Relaxed structures: Fd-3m LuRh2(110) on P6/mmm TaB2(10-11)

2 cells of LuRh2(110) on 6 of TaB2(10-11), with [1-12] along [2-1-1-3]; the film is strained by +2.2% and −0.3% in the plane and −0.6% along its normal. The learned potential PET-MAD placed the film on the substrate, for up to three pairs of terminations. DFT then relaxed up to 6 Å on each side of the interface, with the rest of the substrate held and the rest of the film rigid, and the same atoms of each slab alone.

The interface (72 B, 20 Lu, 40 Rh and 36 Ta atoms), relaxed in r2SCAN+rVV10:
168
Lattice="-3.082 -8.5047 0 9.2459 0 0 0 0 38.4" pbc="T T F"
B 0.002 -6.666 7.327
B 3.084 -6.666 7.327
B 6.166 -6.666 7.327
B 1.543 -2.414 7.327
B 4.625 -2.414 7.327
B 7.707 -2.414 7.327
B -1.54 -6.013 7.603
B 1.542 -6.013 7.603
B 4.624 -6.013 7.603
B 0.001 -1.761 7.603
B 3.083 -1.761 7.603
B 6.165 -1.761 7.603
Ta -1.54 -8.447 7.733
Ta 1.542 -8.447 7.733
Ta 4.624 -8.447 7.733
Ta 0.001 -4.194 7.733
Ta 3.083 -4.194 7.733
Ta 6.165 -4.194 7.733
B -1.54 -4.918 9.369
B 1.542 -4.918 9.369
B 4.624 -4.918 9.369
B 0.001 -0.666 9.369
B 3.083 -0.666 9.369
B 6.165 -0.666 9.369
Ta 0.001 -6.734 9.724
Ta 3.083 -6.734 9.724
Ta 6.165 -6.734 9.724
Ta 1.542 -2.481 9.724
Ta 4.624 -2.481 9.724
Ta 7.706 -2.481 9.724
B 0 -4.327 10.048
B 3.082 -4.327 10.048
B 6.164 -4.327 10.048
B 1.541 -0.075 10.048
B 4.623 -0.075 10.048
B 7.705 -0.075 10.048
B -1.541 -7.432 11.439
B 1.541 -7.432 11.439
B 4.623 -7.432 11.439
B 0 -3.18 11.439
B 3.082 -3.18 11.439
B 6.164 -3.18 11.439
Ta -1.541 -5.023 11.781
Ta 1.541 -5.023 11.781
Ta 4.623 -5.023 11.781
Ta 0 -0.771 11.781
Ta 3.082 -0.771 11.781
Ta 6.164 -0.771 11.781
B 0 -6.873 12.13
B 3.082 -6.873 12.13
B 6.164 -6.873 12.13
B 1.541 -2.62 12.13
B 4.623 -2.62 12.13
B 7.705 -2.62 12.13
B 0 -5.756 13.515
B 3.082 -5.756 13.515
B 6.164 -5.756 13.515
B 1.541 -1.504 13.515
B 4.623 -1.504 13.515
B 7.705 -1.504 13.515
Ta -1.55 -7.607 13.848
Ta 1.537 -7.594 13.838
Ta 4.621 -7.608 13.847
Ta -0.005 -3.35 13.839
Ta 3.08 -3.351 13.845
Ta 6.161 -3.346 13.851
B -1.539 -5.19 14.205
B 1.544 -5.189 14.194
B 4.621 -5.19 14.21
B 0.001 -0.939 14.21
B 3.083 -0.936 14.203
B 6.163 -0.94 14.209
B -0.006 -8.319 15.592
B 3.069 -8.321 15.598
B 6.152 -8.325 15.608
B 1.537 -4.064 15.582
B 4.613 -4.069 15.61
B 7.69 -4.065 15.596
Ta -0.006 -5.924 15.907
Ta 3.073 -5.919 15.922
Ta 6.15 -5.922 15.928
Ta 1.538 -1.663 15.942
Ta 7.688 -1.659 15.948
Ta 4.614 -1.673 15.952
B -1.559 -7.757 16.29
B 1.534 -7.751 16.28
B 4.622 -7.763 16.301
B -0.014 -3.49 16.265
B 3.093 -3.499 16.295
B 6.145 -3.514 16.311
B -1.543 -6.573 17.612
B 4.617 -6.587 17.632
B -0.008 -2.333 17.634
B 3.077 -2.335 17.701
B 6.155 -2.327 17.654
B 1.531 -6.617 17.774
Ta 3.065 -8.454 17.94
Ta -0.016 -8.435 17.925
Ta 1.534 -4.206 17.865
Ta 7.706 -4.222 17.928
Ta 6.168 -8.461 18.01
Ta 4.606 -4.233 18.033
B 0.036 -5.972 18.336
B 3.025 -5.992 18.339
B 7.704 -1.781 18.436
B 1.56 -1.741 18.419
B 4.576 -1.7 18.428
B 6.171 -6.017 18.458
Rh 4.415 -6.77 19.709
Rh -1.35 -6.703 19.694
Rh 0.11 -2.607 19.737
Rh 6.04 -2.513 19.755
Rh 3.058 -2.543 19.87
Lu 1.719 -5.246 20.714
Lu 4.524 -0.126 20.848
Rh 1.474 -0.495 20.879
Lu 7.771 -0.762 21.03
Rh 4.687 -4.572 21.056
Lu 7.667 -4.315 21.19
Rh 6.174 -6.805 21.568
Rh -0.53 -6.977 22.195
Rh 3.641 -6.727 22.224
Rh 0.951 -2.683 22.236
Rh 5.224 -2.419 22.299
Lu 3.05 -4.179 23.443
Rh 0.019 -4.763 23.541
Rh 7.725 -2.599 23.5
Lu 3.096 -1.012 23.526
Lu -2.986 -8.483 23.644
Rh 6.277 -0.416 23.58
Rh 1.549 -6.878 23.652
Lu 6.085 -5.212 23.707
Rh -0.74 -6.838 24.863
Rh 3.839 -6.815 24.881
Rh 0.739 -2.591 24.866
Rh 5.461 -2.564 24.882
Lu 1.571 -8.429 26.115
Rh 6.182 -6.828 26.112
Lu 1.55 -5.228 26.113
Rh 4.642 -4.702 26.113
Lu -1.511 -4.177 26.115
Rh 3.1 -2.576 26.112
Lu 7.714 -0.976 26.113
Rh 1.56 -0.45 26.113
Rh -0.78 -6.842 27.469
Rh 3.9 -6.82 27.47
Rh 0.818 -2.568 27.47
Rh 5.384 -2.59 27.469
Lu -3.016 -8.414 28.618
Lu 6.139 -5.253 28.616
Lu 3.148 -4.162 28.618
Lu 3.057 -1.001 28.616
Rh 1.559 -6.827 28.655
Rh 0.016 -4.703 28.677
Rh 7.723 -2.575 28.655
Rh 6.18 -0.451 28.677
Rh 3.772 -6.869 30.112
Rh -0.657 -6.796 30.107
Rh 0.69 -2.616 30.112
Rh 5.507 -2.544 30.107
Rh 6.182 -6.835 31.017
Rh 3.1 -2.583 31.017
Lu 1.646 -5.153 31.104
Rh 4.643 -4.707 31.081
Lu 7.628 -4.263 31.107
Lu 7.81 -0.901 31.104
Rh 1.561 -0.454 31.081
Lu 4.546 -0.01 31.107

The strained slab of Fd-3m LuRh2(110) alone (20 Lu and 40 Rh atoms), relaxed in r2SCAN+rVV10:
60
Lattice="-3.082 -8.5047 0 9.2459 0 0 0 0 25.6" pbc="T T F"
Rh 3.659 -7.029 7.169
Rh -0.52 -6.719 7.168
Rh 0.577 -2.777 7.169
Rh 5.644 -2.467 7.168
Lu 1.613 -5.239 8.157
Lu 7.689 -4.257 8.156
Lu 7.777 -0.987 8.157
Lu 4.607 -0.005 8.156
Rh 4.652 -4.747 8.302
Rh 1.57 -0.494 8.302
Rh 6.19 -6.875 8.403
Rh 3.108 -2.623 8.403
Rh -0.758 -6.886 9.678
Rh 3.894 -6.859 9.68
Rh 0.812 -2.606 9.68
Rh 5.406 -2.634 9.678
Lu -3.042 -8.475 10.821
Lu 6.179 -5.269 10.821
Lu 3.122 -4.223 10.821
Lu 3.097 -1.017 10.821
Rh 1.568 -6.871 10.911
Rh 0.026 -4.746 10.898
Rh 7.732 -2.619 10.911
Rh 6.19 -0.493 10.898
Rh -0.727 -6.868 12.232
Rh 3.862 -6.877 12.233
Rh 0.78 -2.624 12.233
Rh 5.437 -2.615 12.232
Lu 1.579 -8.473 13.459
Rh 6.19 -6.871 13.455
Lu 1.558 -5.271 13.457
Rh 4.65 -4.746 13.456
Lu -1.503 -4.22 13.459
Rh 3.108 -2.619 13.455
Lu 7.722 -1.019 13.457
Rh 1.568 -0.493 13.456
Rh -0.771 -6.885 14.812
Rh 3.908 -6.864 14.814
Rh 0.826 -2.611 14.814
Rh 5.393 -2.633 14.812
Lu -3.008 -8.457 15.961
Rh 1.567 -6.87 15.999
Lu 6.147 -5.296 15.959
Rh 0.024 -4.746 16.021
Lu 3.156 -4.205 15.961
Rh 7.731 -2.618 15.999
Lu 3.065 -1.044 15.959
Rh 6.188 -0.494 16.021
Rh 3.78 -6.912 17.455
Rh -0.648 -6.84 17.45
Rh 0.698 -2.659 17.455
Rh 5.516 -2.587 17.45
Rh 6.19 -6.878 18.36
Lu 1.654 -5.196 18.447
Rh 4.651 -4.75 18.424
Rh 3.108 -2.626 18.36
Lu 7.818 -0.944 18.447
Rh 1.569 -0.497 18.424
Lu 7.636 -4.306 18.451
Lu 4.554 -0.053 18.451

The interface (72 B, 20 Lu, 40 Rh and 36 Ta atoms), relaxed in r2SCAN+rVV10:
168
Lattice="-3.082 -8.5047 0 9.2459 0 0 0 0 38.4" pbc="T T F"
B 0.002 -6.666 7.001
B 3.084 -6.666 7.001
B 6.166 -6.666 7.001
B 1.543 -2.414 7.001
B 4.625 -2.414 7.001
B 7.707 -2.414 7.001
B -1.54 -6.013 7.277
B 1.542 -6.013 7.277
B 4.624 -6.013 7.277
B 0.001 -1.761 7.277
B 3.083 -1.761 7.277
B 6.165 -1.761 7.277
Ta -1.54 -8.447 7.407
Ta 1.542 -8.447 7.407
Ta 4.624 -8.447 7.407
Ta 0.001 -4.194 7.407
Ta 3.083 -4.194 7.407
Ta 6.165 -4.194 7.407
B -1.54 -4.918 9.043
B 1.542 -4.918 9.043
B 4.624 -4.918 9.043
B 0.001 -0.666 9.043
B 3.083 -0.666 9.043
B 6.165 -0.666 9.043
Ta 0.001 -6.734 9.398
Ta 3.083 -6.734 9.398
Ta 6.165 -6.734 9.398
Ta 1.542 -2.481 9.398
Ta 4.624 -2.481 9.398
Ta 7.706 -2.481 9.398
B 0 -4.327 9.721
B 3.082 -4.327 9.721
B 6.164 -4.327 9.721
B 1.541 -0.075 9.721
B 4.623 -0.075 9.721
B 7.705 -0.075 9.721
B -1.541 -7.432 11.113
B 1.541 -7.432 11.113
B 4.623 -7.432 11.113
B 0 -3.18 11.113
B 3.082 -3.18 11.113
B 6.164 -3.18 11.113
Ta -1.541 -5.023 11.455
Ta 1.541 -5.023 11.455
Ta 4.623 -5.023 11.455
Ta 0 -0.771 11.455
Ta 3.082 -0.771 11.455
Ta 6.164 -0.771 11.455
B 0 -6.873 11.804
B 3.082 -6.873 11.804
B 6.164 -6.873 11.804
B 1.541 -2.62 11.804
B 4.623 -2.62 11.804
B 7.705 -2.62 11.804
B 0 -5.756 13.189
B 3.082 -5.756 13.189
B 6.164 -5.756 13.189
B 1.541 -1.504 13.189
B 4.623 -1.504 13.189
B 7.705 -1.504 13.189
Ta -1.55 -7.593 13.512
Ta 1.538 -7.602 13.524
Ta 4.614 -7.598 13.524
Ta -0.011 -3.347 13.514
Ta 3.079 -3.341 13.525
Ta 6.159 -3.345 13.527
B -1.541 -5.188 13.879
B 1.541 -5.191 13.878
B 4.619 -5.185 13.888
B -0.003 -0.933 13.877
B 3.087 -0.936 13.882
B 6.169 -0.94 13.89
B -0.011 -8.305 15.266
B 3.07 -8.32 15.289
B 6.148 -8.316 15.269
B 1.537 -4.06 15.263
B 4.615 -4.056 15.29
B 7.701 -4.061 15.271
Ta -0.005 -5.911 15.588
Ta 3.071 -5.915 15.626
Ta 6.137 -5.911 15.604
Ta 1.532 -1.666 15.595
Ta 4.623 -1.655 15.614
Ta 7.705 -1.655 15.632
B -1.564 -7.729 15.927
B 0.008 -3.48 15.942
B 4.606 -7.753 15.979
B 1.541 -7.743 15.973
B 3.082 -3.492 15.966
B 6.166 -3.485 15.97
B -1.584 -6.609 17.439
B 1.509 -6.623 17.448
B 4.579 -6.581 17.357
B 0.033 -2.363 17.433
B 3.102 -2.331 17.411
B 6.206 -2.373 17.461
Ta -0.045 -8.427 17.56
Ta 6.167 -8.422 17.62
Ta -1.509 -4.208 17.567
Ta 1.528 -4.198 17.606
Ta 3.078 -8.472 17.676
Ta 4.607 -4.176 17.659
B -0.052 -6.048 18.005
B 6.108 -6 17.989
B 4.669 -1.784 17.993
B 1.581 -1.743 18.032
B 3.001 -6.009 18.129
B 7.756 -1.789 18.095
Rh 4.497 -6.612 19.52
Rh 0.553 -2.692 19.69
Rh 8.274 -0.641 19.919
Lu 1.237 -7.109 20.033
Rh 2.52 -4.696 19.987
Lu 3.339 -1.987 20.031
Lu -1.882 -6.25 20.071
Lu 6.515 -2.859 20.069
Rh 0.14 -4.619 21.249
Rh 4.734 -4.631 21.22
Rh 1.381 -0.417 21.165
Rh 6.156 -0.139 21.189
Lu 5.465 -7.25 22.445
Rh 3.805 -0.38 22.449
Rh -0.739 -6.76 22.509
Rh 7.003 -4.549 22.515
Rh 5.36 -2.418 22.503
Lu 8.462 -1.964 22.493
Lu 2.458 -6.158 22.628
Lu 2.224 -3.034 22.612
Rh 0.036 -4.636 23.8
Rh 4.665 -4.561 23.791
Rh 1.519 -0.362 23.769
Rh 6.162 -0.318 23.774
Lu 0.773 -7.247 25.079
Rh 3.864 -6.721 25.079
Lu 6.957 -6.196 25.081
Rh 2.322 -4.594 25.078
Lu 6.936 -2.994 25.079
Rh 0.782 -2.469 25.079
Lu 3.875 -1.943 25.081
Rh 8.486 -0.342 25.078
Rh 0.012 -4.595 26.376
Rh 4.632 -4.595 26.377
Rh 1.55 -0.343 26.377
Rh 6.176 -0.342 26.376
Lu 5.398 -7.249 27.73
Rh -0.758 -6.722 27.672
Lu 2.333 -6.204 27.732
Rh 6.945 -4.598 27.677
Lu 2.316 -2.997 27.73
Rh 5.406 -2.47 27.672
Lu 8.497 -1.952 27.732
Rh 3.863 -0.345 27.677
Rh 0.014 -4.604 28.948
Rh 4.632 -4.595 28.946
Rh 6.178 -0.352 28.948
Rh 1.55 -0.343 28.946
Rh 3.866 -6.725 30.236
Rh 2.321 -4.603 30.208
Rh 0.784 -2.473 30.236
Rh 8.485 -0.35 30.208
Lu 0.844 -7.211 30.43
Lu 6.884 -6.248 30.436
Lu 7.008 -2.958 30.43
Lu 3.802 -1.996 30.436
Rh -0.205 -4.76 31.435
Rh 4.85 -4.441 31.433
Rh 5.959 -0.507 31.435
Rh 1.768 -0.189 31.433

The strained slab of Fd-3m LuRh2(110) alone (20 Lu and 40 Rh atoms), relaxed in r2SCAN+rVV10:
60
Lattice="-3.082 -8.5047 0 9.2459 0 0 0 0 25.6" pbc="T T F"
Rh 3.901 -6.735 7.141
Rh 0.819 -2.482 7.141
Lu 0.89 -7.194 7.174
Lu 6.908 -6.276 7.173
Lu 7.054 -2.941 7.174
Lu 3.826 -2.024 7.173
Rh 2.357 -4.611 7.325
Rh 8.521 -0.358 7.325
Rh -0.085 -4.647 8.131
Rh 4.8 -4.568 8.131
Rh 6.079 -0.395 8.131
Rh 1.718 -0.316 8.131
Lu 5.383 -7.283 9.621
Rh -0.724 -6.734 9.564
Lu 2.416 -6.186 9.621
Rh 6.98 -4.608 9.613
Lu 2.301 -3.03 9.621
Rh 5.44 -2.481 9.564
Lu -0.666 -1.933 9.621
Rh 3.898 -0.356 9.613
Rh 0.075 -4.599 10.786
Rh 4.64 -4.616 10.786
Rh 1.558 -0.363 10.786
Rh 6.239 -0.347 10.786
Lu 0.807 -7.259 12.12
Rh 3.899 -6.734 12.119
Lu 6.992 -6.208 12.121
Rh 2.357 -4.607 12.118
Lu 6.971 -3.007 12.12
Rh 0.817 -2.481 12.119
Lu 3.91 -1.956 12.121
Rh 8.521 -0.355 12.118
Rh 0.047 -4.607 13.416
Rh 4.666 -4.608 13.417
Rh 1.584 -0.355 13.417
Rh 6.211 -0.355 13.416
Rh -0.724 -6.735 14.712
Rh 6.979 -4.61 14.717
Rh 5.44 -2.482 14.712
Rh 3.897 -0.358 14.717
Lu 5.433 -7.262 14.77
Lu 2.368 -6.216 14.772
Lu 2.351 -3.01 14.77
Lu 8.532 -1.964 14.772
Rh 0.049 -4.617 15.988
Rh 4.666 -4.608 15.986
Rh 1.584 -0.356 15.986
Rh 6.213 -0.365 15.988
Rh 2.355 -4.615 17.248
Rh 8.519 -0.363 17.248
Rh 3.9 -6.738 17.276
Rh 0.818 -2.486 17.276
Lu 0.879 -7.223 17.47
Lu 6.918 -6.261 17.476
Lu 7.043 -2.971 17.47
Lu 3.836 -2.009 17.476
Rh -0.171 -4.772 18.475
Rh 4.885 -4.454 18.474
Rh 5.994 -0.52 18.475
Rh 1.803 -0.201 18.474

The interface (72 B, 20 Lu, 40 Rh and 36 Ta atoms), relaxed in r2SCAN+rVV10:
168
Lattice="-3.082 -8.5047 0 9.2459 0 0 0 0 38.4" pbc="T T F"
B 0.002 -6.666 6.827
B 3.084 -6.666 6.827
B 6.166 -6.666 6.827
B 1.543 -2.414 6.827
B 4.625 -2.414 6.827
B 7.707 -2.414 6.827
B -1.54 -6.013 7.102
B 1.542 -6.013 7.102
B 4.624 -6.013 7.102
B 0.001 -1.761 7.102
B 3.083 -1.761 7.102
B 6.165 -1.761 7.102
Ta -1.54 -8.447 7.233
Ta 1.542 -8.447 7.233
Ta 4.624 -8.447 7.233
Ta 0.001 -4.194 7.233
Ta 3.083 -4.194 7.233
Ta 6.165 -4.194 7.233
B -1.54 -4.918 8.868
B 1.542 -4.918 8.868
B 4.624 -4.918 8.868
B 0.001 -0.666 8.868
B 3.083 -0.666 8.868
B 6.165 -0.666 8.868
Ta 0.001 -6.734 9.224
Ta 3.083 -6.734 9.224
Ta 6.165 -6.734 9.224
Ta 1.542 -2.481 9.224
Ta 4.624 -2.481 9.224
Ta 7.706 -2.481 9.224
B 0 -4.327 9.547
B 3.082 -4.327 9.547
B 6.164 -4.327 9.547
B 1.541 -0.075 9.547
B 4.623 -0.075 9.547
B 7.705 -0.075 9.547
B -1.541 -7.432 10.938
B 1.541 -7.432 10.938
B 4.623 -7.432 10.938
B 0 -3.18 10.938
B 3.082 -3.18 10.938
B 6.164 -3.18 10.938
Ta -1.541 -5.023 11.28
Ta 1.541 -5.023 11.28
Ta 4.623 -5.023 11.28
Ta 0 -0.771 11.28
Ta 3.082 -0.771 11.28
Ta 6.164 -0.771 11.28
B 0 -6.873 11.629
B 3.082 -6.873 11.629
B 6.164 -6.873 11.629
B 1.541 -2.62 11.629
B 4.623 -2.62 11.629
B 7.705 -2.62 11.629
B 0 -5.756 13.014
B 3.082 -5.756 13.014
B 6.164 -5.756 13.014
B 1.541 -1.504 13.014
B 4.623 -1.504 13.014
B 7.705 -1.504 13.014
Ta -1.545 -7.601 13.343
Ta 1.537 -7.602 13.337
Ta 4.621 -7.592 13.343
Ta -0.002 -3.35 13.348
Ta 6.164 -3.349 13.342
Ta 3.073 -3.349 13.353
B -1.545 -5.187 13.706
B 1.544 -5.186 13.709
B 4.627 -5.188 13.707
B 0.014 -0.939 13.701
B 3.078 -0.936 13.7
B 6.164 -0.937 13.705
B -0.014 -8.327 15.091
B 3.08 -8.307 15.081
B 6.153 -8.302 15.087
B 1.539 -4.056 15.121
B 4.606 -4.068 15.11
B 7.708 -4.068 15.1
Ta -0.005 -5.902 15.431
Ta 3.071 -5.899 15.425
Ta 4.612 -1.675 15.421
Ta 7.717 -1.66 15.399
Ta 6.15 -5.899 15.455
Ta 1.541 -1.668 15.452
B 1.53 -7.76 15.765
B -1.542 -7.744 15.787
B 4.615 -7.72 15.763
B 0.014 -3.485 15.803
B 3.082 -3.487 15.814
B 6.154 -3.514 15.787
B 1.516 -6.584 17.103
B 6.17 -2.317 17.068
B -1.558 -6.597 17.214
B 4.605 -6.631 17.344
B 0.035 -2.342 17.332
Ta -0.017 -8.494 17.437
Ta 3.084 -8.464 17.389
Ta 6.145 -8.435 17.389
Ta 7.709 -4.192 17.424
B 3.103 -2.374 17.425
Ta 1.538 -4.176 17.474
Ta 4.609 -4.213 17.514
B 3.033 -6.05 17.835
B 7.744 -1.694 17.786
B -0.061 -5.987 17.874
B 4.654 -1.772 17.941
B 6.147 -6.095 17.983
B 1.561 -1.766 17.973
Rh 6.393 -2.559 19.124
Rh 1.399 -6.923 19.169
Rh -1.57 -7.096 19.371
Rh 5.965 -5.08 19.913
Rh 2.611 -1.023 19.956
Lu -0.231 -1.537 20.08
Lu 3.258 -5.556 20.324
Lu -0.209 -4.806 20.335
Rh 4.232 -2.992 20.431
Lu 5.746 -0.411 20.523
Rh 5.373 -7.308 21.343
Rh 1.888 -3.079 21.424
Rh 0.289 -7.471 21.527
Rh 6.683 -3.239 21.568
Rh 2.865 -7.32 22.737
Rh 1.274 -5.265 22.715
Rh 7.487 -0.976 22.682
Lu 1.214 -0.487 22.666
Lu -1.837 -5.835 22.774
Rh -0.315 -3.175 22.826
Lu 4.453 -4.668 22.882
Lu 4.217 -1.543 22.894
Rh 0.571 -7.386 24.055
Rh 5.109 -7.372 24.064
Rh 2.012 -3.138 24.069
Rh 6.64 -3.028 24.063
Rh -1.799 -7.355 25.327
Lu 2.813 -5.754 25.331
Rh 5.905 -5.229 25.328
Lu -0.249 -4.703 25.329
Rh 4.365 -3.103 25.327
Lu -0.269 -1.502 25.331
Rh 2.823 -0.976 25.328
Lu 5.915 -0.451 25.329
Rh 0.524 -7.341 26.583
Rh 6.688 -3.089 26.583
Rh 5.155 -7.343 26.694
Rh 2.073 -3.09 26.694
Rh 2.817 -7.368 27.911
Lu -1.832 -5.768 27.904
Rh 1.265 -5.228 27.918
Lu 4.372 -4.705 27.904
Rh -0.265 -3.115 27.911
Lu 4.332 -1.515 27.904
Rh 7.429 -0.975 27.918
Lu 1.29 -0.452 27.904
Rh 0.485 -7.382 29.114
Rh 6.649 -3.13 29.114
Rh 5.055 -7.394 29.357
Rh 1.973 -3.142 29.357
Rh -1.795 -7.356 30.332
Rh 4.369 -3.104 30.332
Lu 2.813 -5.736 30.441
Rh 5.913 -5.222 30.373
Lu -0.269 -1.484 30.441
Rh 2.831 -0.969 30.373
Lu -0.418 -4.811 30.565
Lu 5.746 -0.559 30.565
Rh 0.777 -7.171 31.601
Rh 6.941 -2.918 31.601

The strained slab of Fd-3m LuRh2(110) alone (20 Lu and 40 Rh atoms), relaxed in r2SCAN+rVV10:
60
Lattice="-3.082 -8.5047 0 9.2459 0 0 0 0 25.6" pbc="T T F"
Rh 0.832 -7.205 6.542
Rh 6.995 -2.952 6.542
Lu -0.364 -4.848 7.599
Lu 5.801 -0.593 7.601
Lu 2.834 -5.792 7.744
Lu -0.248 -1.542 7.745
Rh 5.975 -5.242 7.754
Rh 2.894 -0.989 7.754
Rh -1.756 -7.397 7.872
Rh 4.409 -3.144 7.872
Rh 5.103 -7.402 8.854
Rh 2.022 -3.149 8.854
Rh 0.555 -7.414 9.044
Rh 6.72 -3.162 9.044
Lu -1.79 -5.807 10.244
Rh 1.31 -5.258 10.231
Lu 4.42 -4.746 10.228
Lu 4.374 -1.554 10.244
Rh 7.474 -1.006 10.231
Lu 1.338 -0.493 10.228
Rh 2.856 -7.399 10.267
Rh -0.226 -3.147 10.268
Rh 0.537 -7.391 11.538
Rh 5.177 -7.386 11.511
Rh 2.095 -3.134 11.511
Rh 6.701 -3.138 11.538
Rh -1.76 -7.382 12.808
Lu 2.851 -5.781 12.811
Rh 5.944 -5.256 12.809
Lu -0.21 -4.73 12.809
Rh 4.404 -3.13 12.808
Lu -0.231 -1.529 12.811
Rh 2.862 -1.004 12.809
Lu 5.954 -0.478 12.809
Rh 0.562 -7.369 14.063
Rh 6.726 -3.116 14.063
Rh 5.194 -7.37 14.174
Rh 2.112 -3.118 14.174
Rh 2.856 -7.395 15.392
Lu -1.793 -5.795 15.384
Rh 1.304 -5.255 15.399
Lu 4.411 -4.732 15.385
Rh -0.226 -3.143 15.392
Lu 4.371 -1.543 15.384
Rh 7.468 -1.003 15.399
Lu 1.329 -0.479 15.385
Rh 0.524 -7.409 16.594
Rh 6.688 -3.157 16.594
Rh 5.094 -7.422 16.838
Rh 2.012 -3.169 16.838
Rh -1.756 -7.383 17.813
Rh 4.408 -3.131 17.813
Lu 2.852 -5.764 17.922
Rh 5.952 -5.249 17.853
Lu -0.23 -1.511 17.922
Rh 2.87 -0.997 17.853
Lu -0.379 -4.838 18.046
Lu 5.785 -0.586 18.046
Rh 0.816 -7.198 19.081
Rh 6.98 -2.946 19.081
